Relaxed crystal structures

Al2TeS4 (I4/m), relaxed in r2SCAN+rVV10:
{"group": "I4/m", "cell": {"a": 7.284, "c": 6.063}, "sites": [["Te", "2a", 0, 0, 0], ["Al", "4d", 0, 0.5, 0.25], ["S", "8h", 0.1617, 0.3333, 0]]}

Al2SeS4 (I4/m), relaxed in r2SCAN+rVV10:
{"group": "I4/m", "cell": {"a": 6.992, "c": 6.097}, "sites": [["Se", "2a", 0, 0, 0], ["Al", "4d", 0, 0.5, 0.25], ["S", "8h", 0.1641, 0.3232, 0]]}

Al2TeS4 (C2/m), relaxed in r2SCAN+rVV10:
{"group": "C2/m", "cell": {"a": 17.948, "b": 3.717, "c": 4.867, "beta": 91.07}, "sites": [["Al", "4i", 0.3189, 0, 0.9799], ["Te", "2a", 0, 0, 0], ["S", "4i", 0.2032, 0, 0.7549], ["S", "4i", 0.4192, 0, 0.7256]]}

Al2TeS4 (P42/mnm), relaxed in r2SCAN+rVV10:
{"group": "P4_2/mnm", "cell": {"a": 5.159, "c": 12.602}, "sites": [["Te", "2a", 0, 0, 0], ["Al", "4d", 0, 0.5, 0.25], ["S", "8j", 0.2685, 0.2685, 0.1442]]}
